Relaxed structures from a DFT study of SiMe3(NEt2) adsorbed on α-cristobalite SiO2(101) with 4.9 single silanols per nm²

They can include metastable forms and reference structures, such as a clean host or a free molecule. Learned potentials proposed many of the starting structures, and made any amorphous part.

A slab (C7H35NO64Si33), relaxed in r2SCAN+rVV10 with the first 40 atoms held:
140
Lattice="12.8567 0 0 -2.0524 12.6918 0 0 0 29" pbc="T T F"
H 7.08 2.814 5
H 3.353 5.987 5
H -0.375 9.16 5
H 8.755 12.333 5
H 1.73 0.184 5.474
H 10.859 3.357 5.474
H 7.132 6.53 5.474
H 3.405 9.703 5.474
O 5.86 1.102 6.332
O 2.133 4.275 6.332
O 11.262 7.448 6.332
O 7.535 10.621 6.332
Si 6.589 2.542 6.355
Si 2.862 5.715 6.355
Si -0.866 8.888 6.355
Si 8.264 12.061 6.355
Si 2.254 0.294 6.843
O 9.267 0.518 6.773
Si 11.383 3.467 6.843
O 5.539 3.691 6.773
Si 7.656 6.64 6.843
O 1.812 6.864 6.773
Si 3.929 9.813 6.843
O 10.941 10.037 6.773
O 0 2.816 6.898
O 9.129 5.989 6.898
O 5.402 9.162 6.898
O 1.675 12.335 6.898
Si 5.232 0.017 7.345
O 2.383 1.84 7.29
Si 1.505 3.19 7.345
O 11.512 5.013 7.29
Si 10.634 6.363 7.345
O 7.785 8.186 7.29
Si 6.907 9.536 7.345
O 4.058 11.358 7.29
O 7.806 2.577 7.414
O 4.078 5.75 7.414
O 0.351 8.923 7.414
O 9.48 12.096 7.414
Si 9.101 1.718 7.85
O 10.407 2.669 7.866
Si 5.379 4.894 7.851
O 6.681 5.85 7.862
Si 1.649 8.065 7.857
O 2.953 9.018 7.864
Si 10.779 11.241 7.858
O -0.771 12.189 7.864
O 5.255 0.646 8.827
O 1.546 3.796 8.838
O 10.666 6.996 8.827
O 6.939 10.178 8.822
O 8.852 1.146 9.339
O 5.198 4.333 9.353
O 1.451 7.506 9.362
O 10.574 10.707 9.372
O 9.219 5.305 10.224
O 5.45 8.507 10.201
Si 6.251 9.914 10.25
O 1.735 11.678 10.248
Si 4.576 0.404 10.264
O 0.061 2.141 10.252
Si 0.877 3.54 10.282
Si 10 6.726 10.266
O 3.568 1.62 10.587
O -0.132 4.768 10.581
O 8.975 7.928 10.604
O 5.234 11.121 10.584
Si 9.351 1.325 10.866
Si 5.661 4.551 10.89
Si 1.906 7.701 10.906
Si 11.021 10.899 10.919
O 10.817 0.684 11.035
O 7.131 3.941 11.147
O 3.388 7.112 11.147
O -0.359 10.295 11.153
O 9.485 2.885 11.272
O 5.775 6.118 11.274
O 1.999 9.265 11.308
O 5.735 0.409 11.392
Si 12.329 1.149 11.399
O 2.019 3.542 11.427
Si 8.685 4.284 11.372
O 11.152 6.728 11.402
Si 4.935 7.491 11.362
O 7.401 9.902 11.387
Si 1.188 10.658 11.391
O -1.748 12.445 11.381
Si -0.379 5.86 11.749
Si 8.727 9.048 11.747
Si 4.996 12.23 11.741
O 8.316 0.54 11.837
Si 3.378 2.724 11.767
O 4.6 3.781 11.824
O 0.869 6.888 11.847
O 9.983 10.063 11.843
O 12.444 1.949 12.791
O 8.93 4.985 12.827
O 5.164 8.222 12.808
O 1.385 11.366 12.851
O -0.703 5.079 13.142
O 4.665 11.473 13.148
H 3.093 1.046 13.197
O 3.298 1.987 13.204
H -0.453 4.142 13.163
H 9.836 4.933 13.162
H 6.066 8.175 13.154
O 8.395 8.309 13.162
H 4.9 10.537 13.196
H 2.294 11.407 13.176
H 8.309 11.82 13.238
H 8.695 7.396 13.254
H 12.334 1.482 13.707
H 9.926 2.265 13.823
H 10.674 11.708 14.099
H 6.969 11.493 14.327
C 8.05 11.647 14.285
H 1.246 0.03 14.444
H 8.534 10.725 14.612
H 1.254 2.755 14.744
H 8.537 1.736 14.768
C 9.609 1.941 14.816
C -1.728 12.321 14.88
N 12.265 0.756 15.145
Si 10.533 0.411 15.357
H 9.748 2.779 15.503
H 2.074 1.619 15.804
C 1.262 2.345 15.754
H -0.702 10.656 15.769
C -0.078 1.737 16.127
C -1.387 11.448 16.077
H 12.032 2.534 16.198
H 1.502 3.151 16.449
H 10.577 10.977 16.494
H -0.9 12.016 16.872
C 10.105 0.048 17.141
H -0.013 1.286 17.125
H 6.975 12.573 17.23
H 8.554 11.847 17.519
H 10.358 0.88 17.801

A slab (C7H35NO64Si33), relaxed in r2SCAN+rVV10 with the first 40 atoms held:
140
Lattice="12.8567 0 0 -2.0524 12.6918 0 0 0 29" pbc="T T F"
H 7.08 2.814 5
H 3.353 5.987 5
H -0.375 9.16 5
H 8.755 12.333 5
H 1.73 0.184 5.474
H 10.859 3.357 5.474
H 7.132 6.53 5.474
H 3.405 9.703 5.474
O 5.86 1.102 6.332
O 2.133 4.275 6.332
O 11.262 7.448 6.332
O 7.535 10.621 6.332
Si 6.589 2.542 6.355
Si 2.862 5.715 6.355
Si -0.866 8.888 6.355
Si 8.264 12.061 6.355
Si 2.254 0.294 6.843
O 9.267 0.518 6.773
Si 11.383 3.467 6.843
O 5.539 3.691 6.773
Si 7.656 6.64 6.843
O 1.812 6.864 6.773
Si 3.929 9.813 6.843
O 10.941 10.037 6.773
O 0 2.816 6.898
O 9.129 5.989 6.898
O 5.402 9.162 6.898
O 1.675 12.335 6.898
Si 5.232 0.017 7.345
O 2.383 1.84 7.29
Si 1.505 3.19 7.345
O 11.512 5.013 7.29
Si 10.634 6.363 7.345
O 7.785 8.186 7.29
Si 6.907 9.536 7.345
O 4.058 11.358 7.29
O 7.806 2.577 7.414
O 4.078 5.75 7.414
O 0.351 8.923 7.414
O 9.48 12.096 7.414
Si 1.645 8.065 7.848
Si 10.776 11.239 7.847
Si 9.107 1.719 7.855
O 10.409 2.674 7.863
Si 5.377 4.896 7.859
O 6.684 5.843 7.863
O 2.952 9.015 7.867
O -0.773 12.189 7.864
O 5.265 0.619 8.844
O 1.546 3.829 8.824
O 10.674 6.996 8.824
O 6.955 10.152 8.833
O 1.396 7.493 9.338
O 10.542 10.674 9.338
O 8.923 1.163 9.361
O 5.178 4.374 9.38
O 0.116 2.119 10.208
O 9.215 5.315 10.223
O 5.475 8.486 10.22
Si 4.633 0.371 10.305
Si 0.879 3.546 10.258
Si 9.998 6.734 10.258
Si 6.291 9.886 10.278
O 1.747 11.672 10.296
O 3.632 1.598 10.635
O -0.162 4.731 10.6
O 8.98 7.936 10.589
O 5.287 11.11 10.596
Si 9.394 1.358 10.9
Si 5.641 4.572 10.923
Si 1.902 7.659 10.863
Si 11.05 10.851 10.861
O 3.375 7.03 11.015
O -0.341 10.196 11.012
O 10.878 0.766 11.13
O 7.117 3.961 11.145
O 9.485 2.922 11.305
O 2.017 9.214 11.301
O -1.661 12.409 11.275
O 5.788 0.355 11.433
Si 12.432 1.106 11.361
O 2.031 3.562 11.393
Si 8.668 4.31 11.377
O 5.727 6.119 11.388
O 11.155 6.728 11.39
Si 4.884 7.508 11.376
O 7.436 9.867 11.419
Si 1.181 10.596 11.362
Si -0.39 5.856 11.742
O 8.36 0.558 11.843
Si 3.364 2.722 11.766
O 0.88 6.855 11.834
Si 8.782 9.037 11.768
O 10.016 10.083 11.828
Si 5.077 12.197 11.782
O 4.609 3.749 11.864
O 4.979 8.343 12.748
O -0.192 1.827 12.811
O 8.869 5.036 12.83
O 1.329 11.296 12.828
H 0.715 1.787 13.148
H 4.953 10.465 13.146
O 3.024 2 13.189
H -0.475 4.184 13.22
H 9.776 5.049 13.166
O -0.712 5.119 13.163
H 8.553 7.333 13.17
O 8.678 8.289 13.2
O 4.912 11.432 13.198
H 3.409 1.127 13.33
H 3.014 5.587 13.287
H 1.498 10.712 13.573
H 4.879 7.93 13.688
H 2.571 8.791 13.784
H 1.638 5.28 14.337
C 2.717 5.458 14.33
H 5.37 5.544 14.304
H 6.688 6.651 14.591
H 1.095 8.196 14.563
H 6.614 9.344 14.615
H 3.206 4.559 14.714
C 2.144 8.457 14.732
C 5.775 6.244 15.038
N 4.805 7.348 15.179
Si 3.083 6.96 15.36
H 2.177 9.282 15.449
C 6.595 9.053 15.665
H 7.424 8.364 15.828
H 4.49 9.228 16.013
H 6.846 4.718 16.11
C 5.258 8.449 16.059
C 6.119 5.504 16.322
H 6.78 9.943 16.27
H 5.236 5.036 16.761
H 6.557 6.169 17.069
C 2.599 6.665 17.142
H 5.297 8.116 17.105
H 1.517 6.52 17.209
H 3.076 5.778 17.561
H 2.853 7.516 17.779

A slab (C7H35NO64Si33), relaxed in r2SCAN+rVV10 with the first 40 atoms held:
140
Lattice="12.8567 0 0 -2.0524 12.6918 0 0 0 29" pbc="T T F"
H 7.08 2.814 5
H 3.353 5.987 5
H -0.375 9.16 5
H 8.755 12.333 5
H 1.73 0.184 5.474
H 10.859 3.357 5.474
H 7.132 6.53 5.474
H 3.405 9.703 5.474
O 5.86 1.102 6.332
O 2.133 4.275 6.332
O 11.262 7.448 6.332
O 7.535 10.621 6.332
Si 6.589 2.542 6.355
Si 2.862 5.715 6.355
Si -0.866 8.888 6.355
Si 8.264 12.061 6.355
Si 2.254 0.294 6.843
O 9.267 0.518 6.773
Si 11.383 3.467 6.843
O 5.539 3.691 6.773
Si 7.656 6.64 6.843
O 1.812 6.864 6.773
Si 3.929 9.813 6.843
O 10.941 10.037 6.773
O 0 2.816 6.898
O 9.129 5.989 6.898
O 5.402 9.162 6.898
O 1.675 12.335 6.898
Si 5.232 0.017 7.345
O 2.383 1.84 7.29
Si 1.505 3.19 7.345
O 11.512 5.013 7.29
Si 10.634 6.363 7.345
O 7.785 8.186 7.29
Si 6.907 9.536 7.345
O 4.058 11.358 7.29
O 7.806 2.577 7.414
O 4.078 5.75 7.414
O 0.351 8.923 7.414
O 9.48 12.096 7.414
Si 10.775 11.238 7.85
Si 9.106 1.72 7.852
O 10.408 2.676 7.863
Si 5.377 4.891 7.856
O 6.68 5.846 7.864
Si 1.65 8.067 7.855
O 2.955 9.018 7.864
O -0.775 12.188 7.865
O 5.282 0.638 8.829
O 1.531 3.822 8.829
O 10.664 7.003 8.824
O 6.921 10.172 8.826
O 10.533 10.667 9.341
O 8.925 1.156 9.354
O 5.181 4.333 9.362
O 1.452 7.518 9.364
O 0.073 2.151 10.239
O 9.178 5.341 10.215
O 5.465 8.509 10.249
O 1.724 11.687 10.225
Si 4.601 0.389 10.267
Si 0.865 3.564 10.27
Si 9.978 6.749 10.255
Si 6.25 9.93 10.268
O 3.595 1.621 10.556
O -0.148 4.777 10.608
O 8.964 7.959 10.588
O 5.236 11.136 10.609
Si 9.383 1.374 10.892
Si 5.636 4.531 10.906
Si 1.901 7.737 10.905
Si 11.033 10.854 10.867
O -0.357 10.216 11.041
O 10.853 0.764 11.153
O 7.116 3.94 11.151
O 3.372 7.129 11.164
O 9.5 2.942 11.27
O 5.731 6.095 11.302
O 2 9.292 11.324
O -1.694 12.415 11.268
O 5.739 0.389 11.414
Si 12.406 1.116 11.38
O 2.019 3.567 11.405
Si 8.664 4.317 11.369
O 11.128 6.745 11.395
Si 4.923 7.488 11.392
O 7.414 9.939 11.391
Si 1.163 10.683 11.373
Si 3.347 2.697 11.738
Si -0.396 5.899 11.749
Si 8.729 9.071 11.743
O 8.319 0.607 11.827
O 4.594 3.725 11.848
O 0.852 6.925 11.841
O 9.998 10.07 11.84
Si 5.033 12.252 11.776
O -0.207 1.805 12.84
O 8.895 5.034 12.82
O 1.31 11.47 12.769
O 5.134 8.193 12.852
H 3.286 0.955 13.117
O 3.03 1.891 13.119
H 0.696 1.736 13.181
H 9.797 4.985 13.164
O -0.717 5.169 13.172
H 8.68 7.406 13.235
H 6.045 8.214 13.176
O 8.392 8.324 13.153
H 4.81 10.574 13.214
O 4.904 11.533 13.221
H -0.395 4.266 13.279
H -0.977 8.689 13.433
H 1.262 10.967 13.673
H 1.37 8.45 13.87
H -1.109 11.794 13.896
H 2.908 9.246 14.128
C -1.114 8.552 14.509
C 1.982 8.939 14.628
H 10.665 8.493 14.685
H -0.672 7.595 14.791
H 10.407 11.316 14.931
C -1.376 11.527 14.921
N 1.281 10.169 15.058
H 3.478 0.221 15.228
H 2.824 7.079 15.289
H 3.127 11.05 15.432
Si -0.446 10.003 15.471
H -1.205 12.401 15.551
C 2.311 7.938 15.726
C 2.151 10.99 15.925
H 1.408 7.574 16.218
C 1.636 12.397 16.165
H 2.968 8.362 16.486
H 4.446 0.28 16.699
H 0.728 12.41 16.769
H 2.312 10.496 16.892
C -0.677 9.732 17.308
H 11.114 9.679 17.546
H -0.217 8.799 17.642
H -0.252 10.542 17.904

A slab (C7H35NO64Si33), relaxed in r2SCAN+rVV10 with the first 40 atoms held:
140
Lattice="12.8567 0 0 -2.0524 12.6918 0 0 0 29" pbc="T T F"
H 7.08 2.814 5
H 3.353 5.987 5
H -0.375 9.16 5
H 8.755 12.333 5
H 1.73 0.184 5.474
H 10.859 3.357 5.474
H 7.132 6.53 5.474
H 3.405 9.703 5.474
O 5.86 1.102 6.332
O 2.133 4.275 6.332
O 11.262 7.448 6.332
O 7.535 10.621 6.332
Si 6.589 2.542 6.355
Si 2.862 5.715 6.355
Si -0.866 8.888 6.355
Si 8.264 12.061 6.355
Si 2.254 0.294 6.843
O 9.267 0.518 6.773
Si 11.383 3.467 6.843
O 5.539 3.691 6.773
Si 7.656 6.64 6.843
O 1.812 6.864 6.773
Si 3.929 9.813 6.843
O 10.941 10.037 6.773
O 0 2.816 6.898
O 9.129 5.989 6.898
O 5.402 9.162 6.898
O 1.675 12.335 6.898
Si 5.232 0.017 7.345
O 2.383 1.84 7.29
Si 1.505 3.19 7.345
O 11.512 5.013 7.29
Si 10.634 6.363 7.345
O 7.785 8.186 7.29
Si 6.907 9.536 7.345
O 4.058 11.358 7.29
O 7.806 2.577 7.414
O 4.078 5.75 7.414
O 0.351 8.923 7.414
O 9.48 12.096 7.414
Si 1.646 8.065 7.849
Si 9.105 1.718 7.856
O 10.408 2.673 7.864
Si 5.377 4.894 7.855
O 6.682 5.845 7.864
O 2.953 9.015 7.865
Si 10.781 11.239 7.852
O -0.774 12.195 7.862
O 5.259 0.651 8.827
O 1.538 3.831 8.823
O 10.654 6.997 8.826
O 6.948 10.152 8.834
O 1.397 7.496 9.34
O 8.91 1.157 9.36
O 5.181 4.337 9.361
O 10.603 10.676 9.354
O 0.061 2.16 10.21
O 9.198 5.332 10.246
O 5.464 8.499 10.237
O 1.769 11.654 10.235
Si 4.597 0.385 10.268
Si 0.857 3.57 10.255
Si 9.985 6.751 10.268
Si 6.279 9.898 10.278
O 3.571 1.586 10.608
O -0.162 4.775 10.59
O 8.972 7.958 10.609
O 5.272 11.124 10.587
Si 9.373 1.354 10.901
Si 5.636 4.543 10.902
Si 1.908 7.672 10.864
Si 11.069 10.89 10.891
O 3.375 7.027 11.013
O 10.853 0.76 11.141
O -0.317 10.28 11.147
O 7.111 3.94 11.151
O 9.475 2.918 11.298
O 5.729 6.096 11.329
O 2.043 9.229 11.276
O -1.672 12.457 11.274
O 5.755 0.4 11.398
Si 12.4 1.139 11.365
O 2.008 3.567 11.392
Si 8.658 4.307 11.386
O 11.148 6.756 11.393
Si 4.891 7.485 11.372
O 7.425 9.901 11.419
Si 1.238 10.625 11.379
Si 3.334 2.712 11.749
Si -0.393 5.888 11.745
Si 5.026 12.224 11.748
O 8.333 0.551 11.846
O 4.594 3.723 11.837
O 0.876 6.887 11.838
Si 8.774 9.074 11.775
O 10.008 10.119 11.827
O -0.232 1.861 12.815
O 8.864 5.011 12.847
O 5.022 8.259 12.774
O 1.48 11.321 12.836
O 4.69 11.464 13.149
H 0.669 1.811 13.163
O 3.007 1.984 13.171
H -0.457 4.215 13.225
H 9.775 5.033 13.173
O -0.723 5.14 13.156
H 8.545 7.396 13.212
O 8.647 8.354 13.221
H 5.009 10.554 13.23
H 2.387 11.27 13.171
H 3.323 1.079 13.278
H 2.981 5.642 13.28
H 5.038 7.776 13.678
H 5.387 5.349 13.886
H 2.704 8.726 14.094
C 2.767 5.428 14.329
H 6.856 6.189 14.326
H 1.68 5.361 14.424
H 3.186 4.449 14.569
H 6.571 9.346 14.618
C 5.9 5.829 14.722
N 5.11 7.009 15.128
C 2.501 8.378 15.11
H 1.421 8.237 15.202
H 6.818 4.017 15.436
H 5.025 9.79 15.374
Si 3.383 6.77 15.464
C 5.997 9.326 15.546
C 6.154 4.798 15.812
H 2.787 9.17 15.806
H 5.225 4.322 16.132
C 5.849 7.901 16.057
H 6.843 7.477 16.214
H 6.528 9.932 16.283
H 6.625 5.246 16.689
H 5.369 7.911 17.043
C 3.058 6.296 17.246
H 1.986 6.127 17.381
H 3.575 5.38 17.535
H 3.348 7.081 17.946

A slab (C7H35NO64Si33), relaxed in r2SCAN+rVV10 with the first 40 atoms held:
140
Lattice="12.8567 0 0 -2.0524 12.6918 0 0 0 29" pbc="T T F"
H 7.08 2.814 5
H 3.353 5.987 5
H -0.375 9.16 5
H 8.755 12.333 5
H 1.73 0.184 5.474
H 10.859 3.357 5.474
H 7.132 6.53 5.474
H 3.405 9.703 5.474
O 5.86 1.102 6.332
O 2.133 4.275 6.332
O 11.262 7.448 6.332
O 7.535 10.621 6.332
Si 6.589 2.542 6.355
Si 2.862 5.715 6.355
Si -0.866 8.888 6.355
Si 8.264 12.061 6.355
Si 2.254 0.294 6.843
O 9.267 0.518 6.773
Si 11.383 3.467 6.843
O 5.539 3.691 6.773
Si 7.656 6.64 6.843
O 1.812 6.864 6.773
Si 3.929 9.813 6.843
O 10.941 10.037 6.773
O 0 2.816 6.898
O 9.129 5.989 6.898
O 5.402 9.162 6.898
O 1.675 12.335 6.898
Si 5.232 0.017 7.345
O 2.383 1.84 7.29
Si 1.505 3.19 7.345
O 11.512 5.013 7.29
Si 10.634 6.363 7.345
O 7.785 8.186 7.29
Si 6.907 9.536 7.345
O 4.058 11.358 7.29
O 7.806 2.577 7.414
O 4.078 5.75 7.414
O 0.351 8.923 7.414
O 9.48 12.096 7.414
Si 9.104 1.72 7.851
O 10.409 2.672 7.865
Si 5.378 4.894 7.852
O 6.681 5.848 7.863
Si 1.65 8.064 7.852
O 2.952 9.02 7.863
Si 10.778 11.237 7.852
O -0.775 12.191 7.865
O 5.234 0.648 8.833
O 1.519 3.808 8.833
O 10.678 7.021 8.814
O 6.942 10.179 8.822
O 1.461 7.476 9.346
O 10.571 10.652 9.344
O 8.892 1.16 9.351
O 5.193 4.335 9.356
O 9.255 5.308 10.181
Si 10.004 6.744 10.245
O 5.458 8.527 10.216
Si 4.582 0.431 10.294
O 0.101 2.162 10.328
Si 0.881 3.578 10.293
Si 6.264 9.931 10.259
O 1.726 11.715 10.292
O 3.596 1.66 10.646
O -0.143 4.79 10.609
O 8.948 7.919 10.579
O 5.262 11.147 10.597
Si 9.393 1.354 10.878
Si 5.688 4.558 10.883
Si 1.935 7.7 10.879
Si 11.05 10.839 10.88
O 10.855 0.715 11.08
O 7.164 3.949 11.106
O 3.409 7.091 11.13
O -0.334 10.222 11.1
O 2.056 9.269 11.229
O 9.525 2.916 11.283
Si 8.711 4.309 11.343
O 5.807 6.127 11.259
O -1.709 12.394 11.289
O 5.76 0.417 11.404
Si 12.393 1.1 11.42
O 2.054 3.633 11.402
O 11.151 6.776 11.384
Si 4.95 7.49 11.361
O 7.42 9.919 11.394
Si 1.2 10.632 11.383
Si -0.38 5.918 11.746
Si 8.734 9.036 11.733
O 8.344 0.583 11.842
Si 3.386 2.794 11.794
O 0.885 6.921 11.836
O 10.009 10.026 11.823
Si 5.034 12.258 11.756
O 4.659 3.786 11.852
O 8.932 5.061 12.778
O 5.165 8.202 12.817
O -0.24 1.756 12.879
O 1.332 11.235 12.881
H 9.834 5.015 13.129
O 8.408 8.296 13.149
O -0.741 5.201 13.167
H 8.68 7.373 13.222
H 6.064 8.152 13.168
H 4.91 10.567 13.213
H 2.198 11.531 13.181
O 4.777 11.523 13.184
O 3.208 2.147 13.267
H -0.329 4.348 13.343
H 2.349 1.748 13.437
H 9.176 11.734 13.509
H 12.277 1.247 13.704
H 9.936 0.158 13.863
H 9.983 2.727 13.866
H -0.958 12.111 13.896
C 8.651 12.232 14.33
H 10.953 10.702 14.38
H 7.284 10.601 14.611
H 8.755 1.919 14.837
C -1.329 11.551 14.755
C 9.642 2.554 14.889
N 11.654 0.444 15.012
H 0.198 3.062 15.246
C 7.991 11.179 15.209
H 9.328 3.515 15.303
H -0.462 11.153 15.284
H 8.716 10.476 15.623
C 10.712 12.433 15.685
Si 11.003 1.817 15.921
H 7.439 11.633 16.034
H 0.559 0.507 16.115
C -0.442 3.028 16.13
H 12.026 4.035 16.298
H 10.339 11.834 16.527
H 0.192 2.781 16.984
H 9.459 0.741 17.563
C 10.366 1.345 17.615
H 11.111 0.786 18.185
H 10.128 2.246 18.187

The free adsorbate (C7H19NSi), relaxed in r2SCAN+rVV10:
28
C7H19NSi
Si -1.155 -0.06 -0.16
C -1.894 -0.471 1.515
H -1.612 0.27 2.268
H -1.554 -1.446 1.872
H -2.986 -0.493 1.474
C -1.887 1.569 -0.719
H -1.601 2.391 -0.057
H -1.555 1.826 -1.727
H -2.979 1.524 -0.724
C -1.594 -1.414 -1.37
H -1.196 -1.212 -2.366
H -2.68 -1.492 -1.458
H -1.223 -2.39 -1.05
C 1.858 2.207 -0.231
C 1.173 1.171 0.654
N 0.566 0.086 -0.106
C 1.479 -0.991 -0.457
C 1.686 -2.018 0.655
H 2.331 2.987 0.371
H 2.631 1.744 -0.847
H 1.133 2.673 -0.898
H 1.894 0.768 1.378
H 0.402 1.667 1.254
H 1.109 -1.497 -1.352
H 2.446 -0.557 -0.737
H 2.033 -1.539 1.573
H 0.75 -2.533 0.881
H 2.426 -2.768 0.366
